Relaxed structures from a DFT study of gaseous BCl(OiPr); name: chloro(isopropoxo)boron

They can include metastable forms and fragments. An ion may have rearranged or come apart. Learned potentials proposed many of the starting structures.

The neutral form of BCl(OiPr) (1 B, 3 C, 1 Cl, 7 H and 1 O atoms, doublet), relaxed in ωB97X-D3(BJ):
13
pbc="F F F"
B 0.866 -1.193 1.876
Cl 0.832 -1.333 3.624
C -1.228 -0.454 -0.74
C 0.173 -0.171 -0.226
C 0.676 1.222 -0.565
O 0.148 -0.293 1.22
H -1.55 -1.467 -0.459
H -1.252 -0.373 -1.838
H -1.943 0.27 -0.319
H 0.875 -0.928 -0.615
H 1.686 1.381 -0.16
H 0.004 1.984 -0.141
H 0.713 1.356 -1.657

The cation of BCl(OiPr) (1 B, 3 C, 1 Cl, 7 H and 1 O atoms, charge +1, singlet), relaxed in ωB97X-D3(BJ):
13
pbc="F F F"
B 0.446 -0.897 2.186
Cl 0.457 -1.124 3.812
C -1.258 -0.36 -0.718
C 0.224 -0.257 -0.467
C 0.831 1.12 -0.546
O 0.458 -0.755 0.972
H -1.627 -1.385 -0.568
H -1.436 -0.089 -1.771
H -1.823 0.342 -0.086
H 0.798 -1.001 -1.034
H 1.896 1.112 -0.277
H 0.286 1.836 0.088
H 0.749 1.459 -1.59

The anion of BCl(OiPr) (1 B, 3 C, 1 Cl, 7 H and 1 O atoms, charge -1, singlet), relaxed in ωB97X-D3(BJ):
13
pbc="F F F"
B -0.855 -0.893 2.668
Cl 1.975 1.425 -2.214
C -0.842 1.013 -0.111
C 0.214 0.065 0.418
C 0.394 -1.185 -0.418
O -0.144 -0.326 1.79
H -0.479 1.386 -1.082
H -1.809 0.496 -0.233
H -0.973 1.868 0.569
H 1.172 0.592 0.504
H 0.785 -0.861 -1.396
H 1.125 -1.863 0.047
H -0.564 -1.717 -0.541
